Relaxed structures from a DFT study of interstitial H near the interface of Si3N4 on Si(001)

They can include metastable forms and reference structures, such as a clean host or a free molecule. Learned potentials proposed many of the starting structures, and made any amorphous part.

A periodic cell (H37N144Si326, net moment 1 μB), relaxed in HSE06:
507
Lattice="11.5491 11.5491 0 -11.5491 11.5491 0 0.5542 0.4135 28.1478" pbc="T T T"
Si -4.991 8.94 0.031
Si 6.545 8.938 0.032
N -4.682 15.076 0.036
N 6.872 15.079 0.04
N -0.131 5.004 0.115
N -5.001 10.627 0.12
N 6.542 10.627 0.121
N -0.136 16.553 0.114
H 0.115 5.971 0.283
H 0.093 17.527 0.263
N -7.506 15.493 0.47
N 4.046 15.49 0.472
N -7.395 11.767 0.574
N 4.154 11.763 0.576
Si -1.838 11.997 0.802
Si 9.707 11.999 0.806
Si -1.621 4.547 0.983
Si -1.829 8.467 0.958
Si -1.625 16.095 0.984
Si -1.841 20.019 0.966
Si 2.493 3.447 1.144
Si 2.492 15.007 1.149
Si -9.002 11.513 1.238
Si 2.547 11.515 1.238
Si -5.904 15.347 1.217
Si 5.648 15.35 1.219
Si -5.907 11.406 1.411
Si 5.643 11.408 1.414
Si 2.823 19.267 1.353
Si 2.87 7.691 1.598
Si -6.332 7.83 1.559
Si 5.237 7.832 1.601
Si -1.584 2.362 2.222
Si -1.584 13.91 2.221
Si 2.116 5.608 2.4
Si -1.774 6.385 2.373
Si 2.13 17.204 2.354
Si -1.775 17.934 2.375
Si -5.657 5.805 2.516
Si -1.913 10.198 2.484
Si 9.635 10.202 2.489
Si -5.648 17.342 2.525
Si -9.38 9.636 2.587
Si 2.163 9.664 2.626
Si -5.557 13.46 2.577
Si 5.993 13.463 2.578
Si -9.276 13.346 2.71
Si 2.273 13.35 2.711
Si -5.829 9.676 2.935
Si 5.733 9.693 2.955
Si 0.173 6.047 3.723
Si -3.514 13.707 3.728
Si 8.036 13.708 3.73
Si 0.187 17.601 3.705
Si 0.204 2.147 3.791
Si -3.668 6.05 3.777
Si 0.092 9.886 3.789
Si 0.204 13.697 3.791
Si -3.663 17.593 3.784
Si 0.103 21.43 3.772
Si 3.978 5.772 3.9
Si 3.972 17.319 3.893
Si -3.72 9.847 3.957
Si 7.838 9.856 3.971
Si -7.398 13.477 4.062
Si 4.151 13.479 4.063
Si -7.703 9.735 4.228
Si 3.857 9.754 4.249
Si -3.618 4.077 5.122
Si 0.179 4.101 5.124
Si -3.614 15.622 5.127
Si 0.184 15.656 5.116
Si 0.17 19.473 5.146
Si 0.169 0.223 5.199
Si -3.692 7.886 5.246
Si 0.17 7.925 5.154
Si 7.856 7.886 5.249
Si -3.652 11.817 5.231
Si 0.165 11.779 5.206
Si 7.903 11.824 5.241
Si 3.956 7.705 5.322
Si -7.491 15.47 5.315
Si 4.05 15.477 5.307
Si 3.954 19.248 5.321
Si -7.539 11.671 5.501
Si 4.021 11.687 5.518
Si -1.723 4.053 6.528
Si -1.717 15.604 6.525
Si 2.068 4.03 6.568
Si -5.616 7.839 6.603
Si 2.028 7.848 6.618
Si 5.933 7.841 6.606
Si -1.739 7.858 6.561
Si -1.74 11.731 6.61
Si 9.817 11.731 6.611
Si -5.521 15.576 6.572
Si 2.066 15.581 6.567
Si 6.023 15.581 6.566
Si -1.737 19.407 6.559
Si 2.025 19.396 6.615
Si -5.532 11.734 6.691
Si 6.026 11.743 6.704
Si -9.533 11.753 6.692
Si 2.018 11.756 6.696
Si -1.735 2.15 7.929
Si -1.736 5.947 7.943
Si -1.737 13.699 7.927
Si -1.735 17.497 7.941
Si 2.041 2.154 7.991
Si -5.579 5.932 7.963
Si 2.057 5.933 7.963
Si 5.971 5.932 7.964
Si -9.479 9.768 7.977
Si -5.575 9.755 7.979
Si -1.742 9.768 7.958
Si 2.07 9.77 7.979
Si 5.976 9.757 7.982
Si 9.809 9.767 7.957
Si -5.567 13.693 7.989
Si 2.04 13.706 7.993
Si 5.983 13.703 7.993
Si 2.056 17.483 7.963
Si -3.661 5.949 9.317
Si 0.164 5.933 9.34
Si 4.011 5.957 9.289
Si -3.664 9.739 9.345
Si 7.888 9.74 9.346
Si -7.529 9.774 9.308
Si 4.021 9.775 9.309
Si -7.539 13.704 9.299
Si -3.638 13.699 9.326
Si 4.01 13.706 9.3
Si 7.913 13.703 9.328
Si -3.66 17.498 9.316
Si 0.164 17.482 9.341
Si 4.01 17.507 9.288
Si 0.141 2.151 9.355
Si 0.17 9.746 9.355
Si 0.138 13.7 9.355
Si 0.17 21.294 9.355
Si -7.531 11.734 10.598
Si -3.657 11.732 10.608
Si 0.168 11.725 10.63
Si 4.018 11.735 10.598
Si 7.892 11.733 10.608
Si 11.717 11.724 10.63
Si -3.667 4.069 10.723
Si 0.168 4.062 10.746
Si 4 4.072 10.684
Si -3.677 7.819 10.744
Si 0.178 7.818 10.749
Si 4.016 7.847 10.701
Si 7.873 7.819 10.744
Si -3.669 15.617 10.72
Si 0.166 15.611 10.746
Si 3.999 15.622 10.685
Si 4.016 19.396 10.702
Si 0.179 19.367 10.75
Si -5.599 11.772 11.924
Si 5.95 11.772 11.924
Si -1.75 11.672 11.969
Si 9.8 11.673 11.969
Si -9.444 11.753 11.958
Si 2.105 11.754 11.958
Si -5.635 15.635 12.046
Si 5.915 15.636 12.047
Si -1.75 4.074 12.095
Si 2.112 4.08 12.098
Si -5.631 7.829 12.103
Si -1.752 7.785 12.11
Si 2.12 7.83 12.122
Si 5.919 7.829 12.102
Si -1.752 15.623 12.093
Si 2.111 15.63 12.098
Si -1.752 19.334 12.11
Si 2.12 19.38 12.123
Si -5.571 9.87 13.279
Si 2.075 9.857 13.329
Si 5.979 9.871 13.278
Si -1.742 13.61 13.267
Si 9.808 13.609 13.267
Si -5.666 13.676 13.314
Si 5.884 13.676 13.314
Si 2.075 21.405 13.331
Si 2.147 2.103 13.353
Si -1.753 9.759 13.356
Si 9.796 9.76 13.356
Si 2.147 13.653 13.353
Si -1.747 5.919 13.596
Si 2.14 5.931 13.602
Si 5.882 5.913 13.563
Si -1.748 17.468 13.595
Si 2.139 17.48 13.603
Si 5.882 17.463 13.564
Si -3.694 13.572 14.527
Si 7.855 13.572 14.528
Si 0.18 2.024 14.591
Si -7.502 10.02 14.571
Si 4.048 10.021 14.568
Si 0.179 13.575 14.591
Si -3.686 9.74 14.679
Si 7.864 9.741 14.679
Si 0.159 9.779 14.711
Si 0.159 21.328 14.713
Si -7.523 13.741 14.79
Si 4.026 13.742 14.789
Si -3.737 5.846 14.923
Si -3.737 17.395 14.922
Si 0.212 5.924 14.986
Si 0.211 17.474 14.986
Si 4.025 5.923 15.112
Si 4.024 17.473 15.114
Si -3.7 11.724 15.922
Si 7.849 11.724 15.923
Si -7.435 8.219 15.972
Si 4.116 8.219 15.968
Si 0.094 11.728 16.014
Si 11.644 11.726 16.017
Si 0.171 3.789 16.095
Si -3.778 7.869 16.148
Si 7.774 7.87 16.147
Si -7.536 11.828 16.125
Si 4.014 11.829 16.123
Si -3.684 15.288 16.079
Si 0.171 15.34 16.096
Si 7.865 15.288 16.079
Si 0.287 7.98 16.242
Si 0.287 19.529 16.245
Si -7.552 15.353 16.571
Si 3.996 15.355 16.571
H -1.93 9.81 17.117
H 9.618 9.809 17.123
Si -1.75 3.15 17.28
Si -1.806 8.32 17.302
Si -1.862 12.231 17.276
Si 9.687 12.23 17.278
Si -1.75 14.7 17.28
Si -1.806 19.868 17.306
Si 2.354 8.681 17.388
Si -5.52 11.703 17.385
Si 6.028 11.703 17.385
Si -9.557 11.787 17.395
Si 1.991 11.789 17.391
Si 2.352 20.23 17.394
Si -5.647 8.53 17.461
Si 5.904 8.53 17.457
Si -5.379 14.762 17.646
Si 6.169 14.764 17.646
Si 1.813 3.306 17.728
Si 1.813 14.859 17.729
N -5.466 10.133 18.167
N 6.083 10.132 18.166
N 2.11 10.247 18.245
N -9.438 10.246 18.252
N 1.631 1.64 18.473
N 2.773 7.429 18.534
N -5.269 13.1 18.456
N 6.279 13.101 18.455
N 1.629 13.191 18.469
N 2.77 18.983 18.544
N -5.902 7.38 18.737
N 5.649 7.375 18.73
H -5.172 6.679 18.811
H 6.381 6.677 18.805
N -1.738 3.991 18.869
N 1.341 4.519 18.936
H 0.039 7.188 18.871
H -4.728 10.095 18.879
H 6.82 10.094 18.878
N -1.738 15.54 18.87
N -4.895 15.879 18.942
N 6.654 15.881 18.942
N 1.342 16.071 18.94
H 0.039 18.743 18.883
N 4.022 5.094 19.427
Si 4.177 6.828 19.399
N -0.41 9.885 19.428
Si -1.609 11.151 19.389
Si 9.941 11.15 19.392
N 4.022 16.648 19.432
Si 4.175 18.382 19.408
N -0.407 21.434 19.431
Si 1.358 7.33 19.52
Si 1.358 18.884 19.534
Si -1.72 8.714 19.61
Si -1.716 20.262 19.616
Si -3.317 4.064 19.667
Si -3.317 15.612 19.669
Si -0.213 4.241 19.755
Si 1.252 10.149 19.777
Si -0.213 15.791 19.756
Si 1.253 21.698 19.785
Si 0.794 1.365 20.04
Si 0.792 12.915 20.036
N -2.785 10.076 20.115
N 8.768 10.074 20.121
N -0.865 12.415 20.21
N 10.685 12.415 20.212
Si -5.129 13.243 20.215
Si 6.42 13.246 20.214
Si -6.174 15.849 20.186
Si 5.376 15.854 20.187
Si 2.475 4.892 20.256
Si 2.475 16.445 20.26
H -1.484 13.193 20.408
H 10.066 13.192 20.408
N 1.639 8.729 20.529
N 1.639 20.281 20.545
N -3.72 14.173 20.613
N 7.83 14.173 20.611
N 0.513 2.921 20.653
N -6.439 14.256 20.703
N 5.112 14.259 20.703
N 0.513 14.47 20.653
N 1.745 6.331 20.802
N -9.944 11.535 20.799
N 1.606 11.535 20.791
N 1.744 17.882 20.813
H -7.542 10.247 20.884
H 4.007 10.242 20.881
N -2.248 7.762 20.98
H -5.41 8.677 21.037
H 6.144 8.68 21.034
N -2.241 19.311 20.987
N -3.148 5.048 21.08
N -3.148 16.597 21.082
N 4.156 7.166 21.172
N 4.154 18.719 21.182
N -0.594 5.059 21.264
N -0.594 16.608 21.266
Si 2.58 7.718 21.51
N -5.549 12.119 21.506
N 6 12.122 21.504
Si 2.577 19.27 21.528
H -5.021 5.791 21.601
Si -3.188 9.221 21.592
Si 8.364 9.22 21.598
H -5.022 17.336 21.599
Si -1.946 6.151 21.68
N -4.913 9.236 21.727
N 6.638 9.236 21.728
N -5.765 16.653 21.658
N 5.785 16.657 21.66
Si -1.946 17.698 21.683
N 3.095 4.377 21.805
N 3.097 15.927 21.808
N -7.549 10.405 21.891
N 4 10.407 21.887
Si -0.294 3.482 22.039
Si -0.294 15.03 22.039
Si -3.236 15.138 21.989
Si 8.313 15.138 21.988
Si 4.286 5.701 22.203
Si -8.889 11.478 22.227
Si 2.661 11.483 22.216
Si -6.657 13.344 22.157
Si 4.894 13.347 22.157
Si 4.287 17.252 22.207
Si -5.837 10.581 22.292
Si 5.713 10.584 22.288
N -1.758 2.766 22.372
N -8.371 13.127 22.359
N 3.179 13.13 22.355
N -1.757 14.315 22.372
H 0.038 8.726 22.451
H 0.051 20.288 22.481
Si 2.51 3.109 22.828
H -0.529 11.577 22.805
H 11.021 11.573 22.809
Si 2.511 14.66 22.83
N -0.251 7.94 23.02
N 2.407 8.076 23.094
N -0.238 19.503 23.05
N 2.411 19.628 23.114
N 0.828 3.046 23.213
N -2.572 9.542 23.221
N 8.977 9.54 23.229
N 0.829 14.597 23.213
N -2.27 6.417 23.412
N -2.264 17.967 23.415
N -3.539 15.355 23.7
N 8.009 15.354 23.699
Si -1.733 8.082 23.815
N -9.455 10.844 23.798
N 2.089 10.851 23.784
N -0.66 11.532 23.813
N 10.89 11.528 23.817
N -6.105 13.576 23.817
N 5.444 13.576 23.818
Si -1.729 19.631 23.826
N 4.223 5.942 23.91
Si 1.1 7.422 23.91
N -3.321 12.493 23.866
N 8.229 12.491 23.867
Si -2.431 13.96 23.899
Si 9.117 13.959 23.897
N 4.224 17.491 23.914
Si 1.11 18.975 23.939
N -5.486 10.819 24.003
N 6.063 10.819 23.999
N 1.367 5.787 24.101
N 1.369 17.336 24.108
H 4.418 7.934 24.235
Si -2.319 11.078 24.18
Si 9.231 11.077 24.185
H 4.425 19.476 24.25
Si 2.652 9.261 24.28
Si 2.664 20.804 24.309
N 3.084 3.521 24.371
Si -4.956 12.426 24.447
Si 6.593 12.427 24.448
N 3.085 15.07 24.373
Si -3.154 5.32 24.476
H 0.611 5.276 24.546
H 0.612 16.823 24.547
Si -3.151 16.87 24.477
Si 2.835 5.195 24.745
N -7.252 8.831 24.691
N 4.285 8.838 24.678
Si 0.449 2.749 24.837
Si 0.8 11.548 24.767
Si 0.45 14.3 24.838
Si 2.837 16.744 24.75
Si 0.8 23.093 24.773
N -4.505 6.285 24.892
N -4.505 17.833 24.89
Si 5.494 5.631 25.015
Si 5.493 17.182 25.02
N -1.258 2.522 25.062
N -1.257 14.072 25.063
Si -7.082 14.333 25.068
Si 4.468 14.334 25.07
N 1.376 8.454 25.277
Si -5.988 9.768 25.286
Si 5.554 9.771 25.279
N 1.401 19.993 25.32
N 1.299 1.486 25.532
N -1.455 8.402 25.538
N 1.302 13.036 25.532
N -1.454 19.95 25.55
N -6.318 15.681 25.788
N 5.233 15.682 25.79
N 0.405 4.083 25.908
N -2.745 10.83 25.853
N 8.804 10.829 25.858
N 0.406 15.632 25.91
N -2.429 4.885 26.01
N -2.429 16.435 26.011
N 0.343 10.722 26.14
N 0.341 22.269 26.146
Si -1.237 3.723 26.248
Si 0.103 9.048 26.239
N -4.97 12.55 26.19
N 6.58 12.552 26.19
N -4.566 8.83 26.282
N 6.978 8.83 26.282
Si -2.733 9.219 26.348
N -7.619 13.266 26.312
N 3.931 13.27 26.316
Si -1.236 15.274 26.25
Si 0.108 20.594 26.254
Si -4.778 7.064 26.445
Si 6.77 7.064 26.442
Si 8.815 9.219 26.355
N 2.817 5.332 26.487
N -6.79 10.568 26.528
N 4.759 10.573 26.522
N 2.819 16.877 26.492
N 5.194 6.508 26.559
N 5.195 18.059 26.567
H 3.107 8.201 26.842
Si -9.236 13.256 26.94
Si 2.314 13.259 26.942
H -7.511 10.031 26.985
H 4.031 10.039 26.971
Si -3.548 11.928 27.034
Si 7.999 11.927 27.037
Si -6.506 12.172 27.003
Si 5.045 12.173 27.004
Si 4.443 5.055 27.07
Si 4.445 16.603 27.073
Si 1.427 4.563 27.165
Si 1.426 16.112 27.169
H -1.299 3.238 27.629
H 3.049 8.393 27.572
H -1.299 14.791 27.631
Si -2.96 5.081 27.679
N -3.758 6.578 27.693
Si -2.964 16.629 27.68
N -3.764 18.126 27.694
Si 0.448 11.072 27.82
Si 0.443 22.625 27.825
N 2.076 3.172 27.937
N -2.516 12.861 27.907
N 9.029 12.861 27.912
N 2.073 14.722 27.944
N 0.05 9.249 28.008
N -9.515 11.88 27.999
N 2.036 11.878 27.998
N 0.041 20.804 28.02
H -3.163 7.311 28.068
N -2.707 8.993 28.057
N 8.831 8.992 28.064
H -3.79 14.523 28.129
H 7.762 14.525 28.133
H -3.171 18.859 28.07
H 2.996 19.865 28.072
